Relaxed surfaces of Ti2CN (P4/mmm)

Miller indices refer to the conventional cell with roughly a = 3.0 Å, c = 4.3 Å. A slab's termination, or an adsorbate's site, needn't be the most stable one. Unless it was free, the lattice is the bulk crystal's, which may come from another functional.

A (001) slab (2 C, 2 N and 4 Ti atoms), relaxed in RPBE with the first 4 atoms held:
8
Lattice="3.0504 0 0 0 3.0504 0 0 0 21.1695" pbc="T T F"
C 0 0 6.084
Ti 1.525 1.525 6.215
Ti 0 0 8.256
N 1.525 1.525 8.256
C 0 0 10.44
Ti 1.525 1.525 10.378
Ti 0 0 12.452
N 1.525 1.525 12.607

A (001) slab with H added as an adsorbate (8 C, 1 H, 8 N and 16 Ti atoms), relaxed in RPBE with the first 16 atoms held:
33
Lattice="6.1008 0 0 0 6.1008 0 0 0 21.1695" pbc="T T F"
N 1.525 1.525 6.061
N 4.576 1.525 6.061
N 1.525 4.576 6.061
N 4.576 4.576 6.061
Ti 0 0 6.221
Ti 3.05 0 6.221
Ti 0 3.05 6.221
Ti 3.05 3.05 6.221
C 0 0 8.256
C 3.05 0 8.256
Ti 1.525 1.525 8.256
Ti 4.576 1.525 8.256
C 0 3.05 8.256
C 3.05 3.05 8.256
Ti 1.525 4.576 8.256
Ti 4.576 4.576 8.256
Ti 0 0.001 10.368
Ti 3.05 0.001 10.373
N 1.523 1.524 10.44
N 4.578 1.524 10.44
Ti 0 3.051 10.373
Ti 3.05 3.051 10.352
N 1.523 4.578 10.44
N 4.578 4.578 10.44
Ti 1.552 1.553 12.435
Ti 4.549 1.553 12.435
Ti 1.552 4.55 12.435
Ti 4.549 4.55 12.435
C 3.05 0.001 12.582
C 0 3.051 12.582
C 3.05 3.051 12.595
C 0 0.001 12.656
H 0 6.1 13.778

A (001) slab with H added as an adsorbate (8 C, 1 H, 8 N and 16 Ti atoms), relaxed in RPBE with the first 16 atoms held:
33
Lattice="6.1008 0 0 0 6.1008 0 0 0 21.1695" pbc="T T F"
C 0 0 6.084
C 3.05 0 6.084
C 0 3.05 6.084
C 3.05 3.05 6.084
Ti 1.525 1.525 6.215
Ti 4.576 1.525 6.215
Ti 1.525 4.576 6.215
Ti 4.576 4.576 6.215
Ti 0 0 8.256
Ti 3.05 0 8.256
N 1.525 1.525 8.256
N 4.576 1.525 8.256
Ti 0 3.05 8.256
Ti 3.05 3.05 8.256
N 1.525 4.576 8.256
N 4.576 4.576 8.256
Ti 1.525 1.525 10.299
C 0.007 0.007 10.441
C 3.043 0.007 10.441
Ti 4.576 1.525 10.379
C 0.007 3.043 10.441
C 3.043 3.043 10.441
Ti 1.525 4.576 10.379
Ti 4.576 4.576 10.362
Ti 3.093 3.093 12.452
Ti 6.058 3.093 12.453
Ti 3.093 6.059 12.452
Ti 6.058 6.058 12.453
N 4.575 1.525 12.634
N 1.525 4.576 12.634
N 4.575 4.576 12.625
N 1.525 1.525 12.914
H 1.526 1.525 13.951

A (001) slab with S added as an adsorbate (8 C, 8 N, 1 S and 16 Ti atoms), relaxed in RPBE with the first 16 atoms held:
33
Lattice="6.1008 0 0 0 6.1008 0 0 0 21.1695" pbc="T T F"
N 1.525 1.525 6.061
N 4.576 1.525 6.061
N 1.525 4.576 6.061
N 4.576 4.576 6.061
Ti 0 0 6.221
Ti 3.05 0 6.221
Ti 0 3.05 6.221
Ti 3.05 3.05 6.221
C 0 0 8.256
C 3.05 0 8.256
Ti 1.525 1.525 8.256
Ti 4.576 1.525 8.256
C 0 3.05 8.256
C 3.05 3.05 8.256
Ti 1.525 4.576 8.256
Ti 4.576 4.576 8.256
Ti 0.019 0 10.43
Ti 3.041 0 10.389
N 4.574 1.527 10.443
Ti 0.016 3.05 10.386
Ti 3.04 3.05 10.353
N 4.574 4.574 10.443
N 1.525 1.526 10.45
N 1.525 4.575 10.45
C 6.082 0 12.507
Ti 1.542 1.541 12.514
Ti 4.545 1.554 12.453
Ti 4.545 4.547 12.453
Ti 1.542 4.56 12.514
C 3.07 0 12.556
C 3.044 3.05 12.605
C 6.093 3.05 12.567
S 0.298 0 14.26

A (001) slab with S added as an adsorbate (8 C, 8 N, 1 S and 16 Ti atoms), relaxed in RPBE with the first 16 atoms held:
33
Lattice="6.1008 0 0 0 6.1008 0 0 0 21.1695" pbc="T T F"
N 1.525 1.525 6.061
N 4.576 1.525 6.061
N 1.525 4.576 6.061
N 4.576 4.576 6.061
Ti 0 0 6.221
Ti 3.05 0 6.221
Ti 0 3.05 6.221
Ti 3.05 3.05 6.221
C 0 0 8.256
C 3.05 0 8.256
Ti 1.525 1.525 8.256
Ti 4.576 1.525 8.256
C 0 3.05 8.256
C 3.05 3.05 8.256
Ti 1.525 4.576 8.256
Ti 4.576 4.576 8.256
Ti 0 0 10.43
Ti 3.05 0 10.388
N 1.527 1.527 10.45
N 4.574 1.527 10.45
Ti 0 3.05 10.388
Ti 3.05 3.05 10.353
N 1.527 4.574 10.45
N 4.574 4.574 10.45
C 0 0 12.479
Ti 1.546 1.546 12.487
Ti 4.555 1.546 12.487
Ti 1.546 4.555 12.487
Ti 4.555 4.555 12.487
C 3.05 0 12.567
C 0 3.05 12.567
C 3.05 3.05 12.607
S 0 0 14.253

A (001) slab with Cl added as an adsorbate (8 C, 1 Cl, 8 N and 16 Ti atoms), relaxed in RPBE with the first 16 atoms held:
33
Lattice="6.1008 0 0 0 6.1008 0 0 0 21.1695" pbc="T T F"
C 0 0 6.084
C 3.05 0 6.084
C 0 3.05 6.084
C 3.05 3.05 6.084
Ti 1.525 1.525 6.215
Ti 4.576 1.525 6.215
Ti 1.525 4.576 6.215
Ti 4.576 4.576 6.215
Ti 0 0 8.256
Ti 3.05 0 8.256
N 1.525 1.525 8.256
N 4.576 1.525 8.256
Ti 0 3.05 8.256
Ti 3.05 3.05 8.256
N 1.525 4.576 8.256
N 4.576 4.576 8.256
C 0 0 10.444
C 3.05 0 10.425
Ti 1.512 1.538 10.395
Ti 4.588 1.538 10.395
C 3.05 3.05 10.444
Ti 1.512 4.563 10.395
Ti 4.588 4.563 10.395
C 0 3.05 10.453
Ti 3.05 0 12.433
Ti 0 0 12.466
Ti 3.05 3.05 12.466
N 1.544 1.507 12.557
N 4.557 1.507 12.557
N 1.544 4.594 12.557
N 4.557 4.594 12.557
Ti 0 3.05 12.673
Cl 0 3.05 15.022

A (001) slab with Cl added as an adsorbate (8 C, 1 Cl, 8 N and 16 Ti atoms), relaxed in RPBE with the first 16 atoms held:
33
Lattice="6.1008 0 0 0 6.1008 0 0 0 21.1695" pbc="T T F"
C 0 0 6.084
C 3.05 0 6.084
C 0 3.05 6.084
C 3.05 3.05 6.084
Ti 1.525 1.525 6.215
Ti 4.576 1.525 6.215
Ti 1.525 4.576 6.215
Ti 4.576 4.576 6.215
Ti 0 0 8.256
Ti 3.05 0 8.256
N 1.525 1.525 8.256
N 4.576 1.525 8.256
Ti 0 3.05 8.256
Ti 3.05 3.05 8.256
N 1.525 4.576 8.256
N 4.576 4.576 8.256
C 3.05 0.007 10.426
Ti 1.506 1.525 10.391
Ti 4.595 1.525 10.391
C 3.05 3.043 10.426
Ti 1.517 4.576 10.398
Ti 4.584 4.576 10.398
C 0 0.002 10.469
C 0 3.048 10.469
Ti 3.05 3.057 12.439
Ti 3.05 6.094 12.439
N 1.599 4.576 12.472
N 4.502 4.576 12.472
N 1.52 1.525 12.613
N 4.581 1.525 12.613
Ti 0 3.069 12.571
Ti 0 6.082 12.571
Cl 0 4.576 14.849
